Relaxed structures: I-42m Cu2HgGeS4(103) on I-42d CuGaSe2(103)

1 cell of Cu2HgGeS4(103) on 1 of CuGaSe2(103), with [010] along [010]; the film is strained by +3.0% and +1.9% in the plane and −2.1% along its normal. The learned potential PET-MAD placed the film on the substrate, for up to three pairs of terminations. DFT then relaxed up to 6 Å on each side of the interface, with the rest of the substrate held and the rest of the film rigid, and the same atoms of each slab alone.

The interface (32 Cu, 16 Ga, 8 Ge, 8 Hg, 32 S and 32 Se atoms), relaxed in r2SCAN+rVV10:
128
Lattice="5.5943 0 0 -2.7971 10.0444 0 0 0 60.48" pbc="T T F"
Se -1.743 9.321 6.634
Cu 2.649 0.664 7.344
Se -1.509 5.571 7.273
Cu -0.469 7.651 7.74
Ga -0.432 3.937 8.443
Se 4.246 1.71 8.541
Ga 2.873 9.735 8.745
Se 1.408 7.808 9.174
Cu 3.032 5.923 9.387
Se 1.428 4.074 9.945
Cu 2.714 2.082 10.378
Se 1.384 0.133 10.758
Ga 0.028 8.256 11.104
Se -1.431 6.341 11.485
Ga 0 4.428 11.889
Se 4.196 2.483 12.261
Cu 0 0.574 12.657
Se 1.42 8.691 13.042
Cu 2.797 6.765 13.426
Se 1.399 4.856 13.822
Ga 2.797 2.911 14.195
Se 1.377 0.984 14.579
Ga 0 9.101 14.963
Se -1.399 7.157 15.336
Cu 0 5.248 15.732
Se 4.217 3.321 16.116
Cu 0 1.394 16.5
Se 1.399 9.53 16.897
Ga 2.797 7.585 17.269
Se 1.377 5.658 17.653
Ga 2.797 3.731 18.038
Se 1.399 1.786 18.41
Cu 0 9.921 18.806
Se -1.377 7.995 19.191
Cu 0 6.068 19.575
Se 4.196 4.159 19.971
Ga 0 2.214 20.344
Se 4.174 0.287 20.728
Ga 2.797 8.405 21.112
Se 1.399 6.46 21.485
Cu 2.797 4.551 21.881
Se 1.42 2.624 22.265
Cu 2.797 0.697 22.65
Se -1.399 8.832 23.046
Ga 0 6.888 23.418
Se 4.174 4.961 23.803
Ga 0 3.034 24.187
Se 4.196 1.089 24.559
Cu 2.797 9.225 24.955
Se 1.431 7.292 25.336
Cu 2.813 5.371 25.733
Se 1.415 3.457 26.104
Ga 2.811 1.506 26.507
Se -1.419 9.626 26.867
Ga 0.011 7.717 27.247
Se -1.388 5.774 27.65
Cu -0.025 3.834 27.974
Se 4.253 1.895 28.413
Cu -2.756 10.009 28.823
Se 1.362 8.143 29.214
Ga 2.791 6.242 29.554
Se 1.476 4.216 29.813
Ga 2.791 2.184 30.331
Se 1.349 0.364 30.764
Cu -0.083 8.467 31.151
S -1.529 6.721 31.47
Hg -0.099 4.45 31.951
S 3.974 2.533 32.248
Cu -0.167 0.799 32.588
S 1.433 8.898 32.797
Ge 2.655 7.078 33.285
S 1.481 5.216 33.814
Cu 2.679 3.243 34.006
S 1.179 1.53 34.314
Hg -0.184 9.507 34.748
S -1.605 7.365 35.078
Cu -0.115 5.644 35.433
S 4.274 3.686 35.639
Ge -0.087 1.855 36.145
S 4.286 0.019 36.654
Cu 2.699 8.095 36.872
S 1.196 6.365 37.19
Hg 2.664 4.27 37.578
S 1.202 2.163 37.965
Cu 2.693 0.422 38.286
S -1.312 8.502 38.506
Ge -0.094 6.65 39.02
S -1.309 4.796 39.533
Cu -0.098 2.828 39.752
S 3.993 1.099 40.07
Hg 2.664 9.047 40.457
S 1.202 6.94 40.844
Cu 2.693 5.199 41.165
S 1.485 3.235 41.385
Ge 2.704 1.383 41.899
S -1.309 9.574 42.413
Cu -0.098 7.605 42.631
S -1.601 5.876 42.949
Hg -0.133 3.78 43.336
S 3.999 1.673 43.723
Cu 2.693 9.977 44.044
S 1.485 8.012 44.264
Ge 2.704 6.16 44.778
S 1.488 4.307 45.292
Cu 2.699 2.338 45.51
S 1.196 0.609 45.828
Hg -0.133 8.558 46.216
S -1.595 6.451 46.603
Cu -0.104 4.71 46.923
S 4.282 2.745 47.143
Ge -0.094 0.893 47.657
S 1.488 9.084 48.171
Cu 2.699 7.116 48.389
S 1.183 5.435 48.675
Hg 2.65 3.354 49.066
S 1.226 1.214 49.457
Cu -0.094 9.499 49.814
S -1.35 7.579 50.046
Ge -0.096 5.776 50.515
S 4.326 3.88 50.998
Cu -0.028 1.934 51.258
S 4.078 0.18 51.555
Cu 2.394 4.094 52.05
Hg 2.652 7.893 52.237
S 1.145 5.938 52.371
Ge 2.297 0.453 52.787
S 1.387 2.379 53.042
S -1.28 8.823 53.855

The strained slab of I-42m Cu2HgGeS4(103) alone (16 Cu, 8 Ge, 8 Hg and 32 S atoms), relaxed in r2SCAN+rVV10:
64
Lattice="5.5943 0 0 -2.7971 10.0444 0 0 0 35.84" pbc="T T F"
S -1.626 6.733 6.702
S 3.832 2.63 7.174
Cu -0.072 8.054 7.298
Hg -0.309 4.463 7.622
S 1.635 9.054 8.062
Cu 5.082 1.2 8.238
Ge 2.762 7.104 8.519
Cu 2.835 3.205 9.134
S 1.556 5.231 9.073
S 1.235 1.556 9.593
Hg -0.157 9.465 10.007
S -1.591 7.358 10.402
Cu -0.072 5.632 10.689
S 4.276 3.679 10.926
Ge -0.073 1.853 11.423
S 4.29 0.013 11.939
Cu 2.703 8.089 12.157
S 1.201 6.36 12.475
Hg 2.669 4.265 12.863
S 1.207 2.157 13.25
Cu 2.698 0.416 13.57
S -1.308 8.496 13.791
Ge -0.089 6.644 14.305
S -1.304 4.791 14.818
Cu -0.094 2.822 15.036
S 3.998 1.093 15.354
Hg 2.669 9.042 15.742
S 1.207 6.935 16.129
Cu 2.698 5.194 16.449
S 1.49 3.229 16.67
Ge 2.708 1.377 17.184
S -1.304 9.568 17.697
Cu -0.094 7.6 17.915
S -1.596 5.871 18.233
Hg -0.128 3.775 18.621
S 4.004 1.668 19.008
Cu 2.698 9.971 19.328
S 1.49 8.007 19.549
Ge 2.708 6.155 20.063
S 1.493 4.301 20.576
Cu 2.703 2.333 20.794
S 1.201 0.604 21.112
Hg -0.128 8.553 21.5
S -1.591 6.445 21.887
Cu -0.1 4.705 22.207
S 4.287 2.74 22.428
Ge -0.089 0.888 22.942
S 1.493 9.079 23.455
Cu 2.703 7.11 23.673
S 1.187 5.429 23.96
Hg 2.655 3.349 24.35
S 1.231 1.208 24.742
Cu -0.089 9.494 25.098
S -1.345 7.574 25.33
Ge -0.092 5.77 25.8
S 4.331 3.874 26.282
Cu -0.023 1.929 26.542
S 4.082 0.175 26.839
Cu 2.398 4.089 27.335
Hg 2.657 7.888 27.521
S 1.15 5.933 27.655
Ge 2.302 0.448 28.072
S 1.391 2.373 28.326
S -1.276 8.818 29.14

The interface (32 Cu, 16 Ga, 8 Ge, 8 Hg, 32 S and 32 Se atoms), relaxed in r2SCAN+rVV10:
128
Lattice="5.5943 0 0 -2.7971 10.0444 0 0 0 60.48" pbc="T T F"
Se 4.053 0.865 6.686
Se 1.378 7.05 7.529
Ga 2.309 9.265 7.777
Se 1.384 3.21 8.438
Cu 2.961 1.285 8.74
Ga 2.435 5.297 8.694
Se -1.388 9.44 9.253
Cu 0.094 7.519 9.525
Se -1.287 5.599 10.099
Ga 0.019 3.526 10.394
Se 4.153 1.66 10.808
Ga 2.824 9.808 11.199
Se 1.391 7.875 11.545
Cu 2.785 5.951 11.933
Se 1.42 4.018 12.346
Cu 2.797 2.091 12.73
Se 1.399 0.182 13.126
Ga 0 8.282 13.499
Se -1.42 6.355 13.883
Ga 0 4.428 14.267
Se 4.196 2.483 14.64
Cu 0 0.574 15.036
Se 1.42 8.691 15.42
Cu 2.797 6.765 15.805
Se 1.399 4.856 16.201
Ga 2.797 2.911 16.573
Se 1.377 0.984 16.957
Ga 0 9.101 17.342
Se -1.399 7.157 17.714
Cu 0 5.248 18.11
Se 4.217 3.321 18.495
Cu 0 1.394 18.879
Se 1.399 9.53 19.275
Ga 2.797 7.585 19.648
Se 1.377 5.658 20.032
Ga 2.797 3.731 20.416
Se 1.399 1.786 20.789
Cu 0 9.921 21.185
Se -1.377 7.995 21.569
Cu 0 6.068 21.954
Se 4.196 4.159 22.35
Ga 0 2.214 22.722
Se 4.174 0.287 23.107
Ga 2.797 8.405 23.491
Se 1.399 6.46 23.863
Cu 2.797 4.551 24.26
Se 1.42 2.624 24.644
Cu 2.797 0.697 25.028
Se -1.399 8.832 25.424
Ga -0.003 6.888 25.787
Se 4.183 4.955 26.172
Ga 0.008 3.022 26.572
Se 4.205 1.075 26.916
Cu 2.831 9.236 27.361
Se 1.437 7.298 27.706
Cu 2.799 5.354 28.08
Se 1.401 3.46 28.5
Ga 2.869 1.551 28.886
Se -1.396 9.662 29.288
Ga 0.009 7.739 29.598
Se -1.388 5.745 29.978
Cu 0.057 3.827 30.488
Se 4.173 1.958 30.803
Cu 2.687 10.032 31.176
S 1.479 8.113 31.406
Ge 2.692 6.168 31.833
S 1.394 4.382 32.239
Cu 2.656 2.506 32.593
S 1.214 0.756 32.896
Hg -0.281 8.692 33.419
S -1.625 6.536 33.662
Cu -0.09 4.815 33.937
S 4.252 2.899 34.242
Ge -0.109 1.063 34.705
S 1.492 9.235 35.206
Cu 2.694 7.269 35.441
S 1.178 5.56 35.735
Hg 2.611 3.464 36.169
S 1.19 1.345 36.532
Cu -0.092 9.68 36.833
S -1.318 7.731 37.056
Ge -0.1 5.879 37.57
S 4.279 4.026 38.084
Cu -0.105 2.057 38.302
S 3.987 0.328 38.62
Hg 2.658 8.277 39.008
S 1.196 6.169 39.395
Cu 2.687 4.428 39.715
S 1.479 2.464 39.936
Ge 2.697 0.612 40.449
S -1.315 8.803 40.963
Cu -0.105 6.834 41.181
S 3.987 5.105 41.499
Hg -0.139 3.01 41.887
S 3.993 0.902 42.274
Cu 2.687 9.206 42.594
S 1.479 7.242 42.815
Ge 2.697 5.389 43.329
S 1.482 3.536 43.842
Cu 2.692 1.567 44.06
S -1.607 9.883 44.378
Hg -0.139 7.787 44.766
S 3.993 5.68 45.153
Cu -0.11 3.939 45.473
S 4.276 1.975 45.694
Ge 5.495 0.122 46.208
S 1.482 8.313 46.721
Cu 2.692 6.345 46.939
S 1.19 4.616 47.257
Hg 2.658 2.52 47.645
S 1.196 0.413 48.032
Cu -0.11 8.716 48.352
S -1.318 6.752 48.573
Ge -0.087 4.913 49.087
S 4.269 3.08 49.585
Cu -0.071 1.139 49.823
S 1.192 9.472 50.099
Hg 2.604 7.368 50.466
S 1.235 5.219 50.903
Cu 2.827 3.557 51.367
S 1.527 1.543 51.457
Ge -0.05 9.71 51.988
Cu -0.511 5.543 52.267
S -1.182 7.76 52.406
Hg -0.326 2.321 52.915
Cu 2.712 8.768 53.188
S 3.803 4.153 53.336
S 3.952 0.032 53.809

The strained slab of I-42m Cu2HgGeS4(103) alone (16 Cu, 8 Ge, 8 Hg and 32 S atoms), relaxed in r2SCAN+rVV10:
64
Lattice="5.5943 0 0 -2.7971 10.0444 0 0 0 35.84" pbc="T T F"
S 1.524 7.993 6.718
S 1.405 4.387 7.53
Ge 2.297 6.329 7.802
S 1.148 0.85 8.168
Hg -0.15 8.942 8.305
Cu 2.415 2.673 8.511
S -1.491 6.582 8.996
Cu -0.016 4.824 9.277
S 4.334 2.897 9.571
Ge -0.08 1.006 10.038
S 1.463 9.239 10.484
Cu 2.733 7.312 10.7
S 1.225 5.565 11.104
Hg 2.632 3.422 11.5
S 1.196 1.325 11.875
Cu -0.072 9.661 12.146
S -1.318 7.735 12.384
Ge -0.099 5.883 12.898
S 4.28 4.029 13.411
Cu -0.104 2.061 13.629
S 3.988 0.332 13.947
Hg 2.659 8.28 14.335
S 1.196 6.173 14.722
Cu 2.688 4.432 15.043
S 1.479 2.468 15.263
Ge 2.698 0.616 15.777
S -1.314 8.807 16.291
Cu -0.104 6.838 16.509
S 3.988 5.109 16.827
Hg -0.139 3.014 17.214
S 3.994 0.906 17.601
Cu 2.688 9.21 17.922
S 1.479 7.245 18.142
Ge 2.698 5.393 18.656
S 1.483 3.54 19.17
Cu 2.693 1.571 19.388
S -1.606 9.886 19.706
Hg -0.138 7.791 20.093
S 3.994 5.684 20.48
Cu -0.11 3.943 20.801
S 4.277 1.978 21.021
Ge 5.495 0.126 21.535
S 1.483 8.317 22.049
Cu 2.693 6.349 22.267
S 1.191 4.62 22.585
Hg 2.659 2.524 22.973
S 1.196 0.417 23.36
Cu -0.11 8.72 23.68
S -1.318 6.756 23.901
Ge -0.086 4.917 24.414
S 4.27 3.084 24.913
Cu -0.07 1.142 25.151
S 1.193 9.476 25.427
Hg 2.605 7.372 25.793
S 1.236 5.223 26.231
Cu 2.827 3.561 26.695
S 1.528 1.546 26.784
Ge -0.049 9.713 27.315
Cu -0.511 5.547 27.594
S -1.182 7.764 27.734
Hg -0.325 2.325 28.243
Cu 2.712 8.772 28.516
S 3.804 4.156 28.664
S 3.952 0.036 29.137

The interface (32 Cu, 16 Ga, 8 Ge, 8 Hg, 32 S and 32 Se atoms), relaxed in r2SCAN+rVV10:
128
Lattice="5.5943 0 0 -2.7971 10.0444 0 0 0 60.48" pbc="T T F"
Se -1.743 9.321 6.716
Cu 2.649 0.664 7.427
Se -1.509 5.571 7.355
Cu -0.469 7.651 7.823
Ga -0.432 3.937 8.525
Se 4.246 1.71 8.624
Ga 2.873 9.735 8.828
Se 1.408 7.808 9.257
Cu 3.032 5.923 9.47
Se 1.428 4.074 10.028
Cu 2.714 2.082 10.461
Se 1.384 0.133 10.84
Ga 0.028 8.256 11.187
Se -1.431 6.341 11.567
Ga 0 4.428 11.971
Se 4.196 2.483 12.344
Cu 0 0.574 12.74
Se 1.42 8.691 13.124
Cu 2.797 6.765 13.509
Se 1.399 4.856 13.905
Ga 2.797 2.911 14.277
Se 1.377 0.984 14.662
Ga 0 9.101 15.046
Se -1.399 7.157 15.418
Cu 0 5.248 15.815
Se 4.217 3.321 16.199
Cu 0 1.394 16.583
Se 1.399 9.53 16.979
Ga 2.797 7.585 17.352
Se 1.377 5.658 17.736
Ga 2.797 3.731 18.12
Se 1.399 1.786 18.493
Cu 0 9.921 18.889
Se -1.377 7.995 19.273
Cu 0 6.068 19.658
Se 4.196 4.159 20.054
Ga 0 2.214 20.426
Se 4.174 0.287 20.811
Ga 2.797 8.405 21.195
Se 1.399 6.46 21.568
Cu 2.797 4.551 21.964
Se 1.42 2.624 22.348
Cu 2.797 0.697 22.732
Se -1.399 8.832 23.129
Ga 0 6.888 23.501
Se 4.174 4.961 23.885
Ga 0 3.034 24.27
Se 4.196 1.089 24.642
Cu 2.797 9.225 25.038
Se 1.42 7.302 25.429
Cu 2.773 5.372 25.775
Se 1.408 3.449 26.196
Ga 2.79 1.483 26.581
Se -1.414 9.601 26.955
Ga 0.066 7.721 27.404
Se -1.39 5.753 27.655
Cu -0.046 3.822 28.055
Se 4.215 1.899 28.496
Cu -2.782 9.996 28.902
Se 1.374 8.127 29.401
Ga 2.848 6.264 29.566
Se 1.391 4.223 29.927
Ga 2.738 2.119 30.412
Se 1.365 0.302 30.816
S -1.35 6.535 31.401
Ge -0.166 4.66 31.803
S 4.166 2.798 32.223
Cu -0.12 0.931 32.596
S 1.166 9.291 32.831
Hg 2.461 7.238 33.355
S 1.133 4.977 33.604
Cu 2.673 3.268 33.929
S 1.441 1.356 34.269
Ge -0.102 9.554 34.648
S -1.321 7.686 35.156
Cu -0.113 5.732 35.397
S 3.963 4.011 35.703
Hg -0.241 1.881 36.17
S 1.16 9.814 36.51
Cu 2.696 8.118 36.787
S 1.455 6.176 37.022
Ge 2.673 4.324 37.535
S 1.458 2.471 38.049
Cu 2.669 0.502 38.267
S -1.631 8.817 38.585
Hg -0.163 6.722 38.973
S 3.969 4.615 39.36
Cu -0.134 2.874 39.68
S 4.252 0.909 39.901
Ge 2.673 9.102 40.415
S 1.458 7.248 40.928
Cu 2.669 5.28 41.146
S 1.166 3.55 41.464
Hg 2.634 1.455 41.852
S -1.625 9.392 42.239
Cu -0.134 7.651 42.559
S -1.342 5.687 42.78
Ge -0.124 3.835 43.294
S 4.255 1.981 43.807
Cu 5.466 0.013 44.025
S 1.166 8.328 44.343
Hg 2.634 6.233 44.731
S 1.172 4.125 45.118
Cu 2.663 2.384 45.439
S 1.455 0.42 45.659
Ge -0.124 8.612 46.173
S -1.339 6.759 46.686
Cu -0.129 4.79 46.904
S 3.963 3.061 47.222
Hg -0.163 0.966 47.61
S 1.172 8.903 47.997
Cu 2.663 7.162 48.318
S 1.455 5.197 48.538
Ge 2.686 3.359 49.052
S 1.448 1.526 49.55
Cu -0.095 9.628 49.788
S -1.629 7.917 50.064
Hg -0.217 5.813 50.431
S 4.009 3.664 50.868
Cu 0.006 2.002 51.333
S 1.503 10.033 51.422
Ge 2.723 8.155 51.953
Cu 2.262 3.989 52.232
S 1.591 6.206 52.371
Hg 2.448 0.766 52.88
Cu -0.109 7.214 53.154
S 0.982 2.598 53.301
S -1.666 8.522 53.774
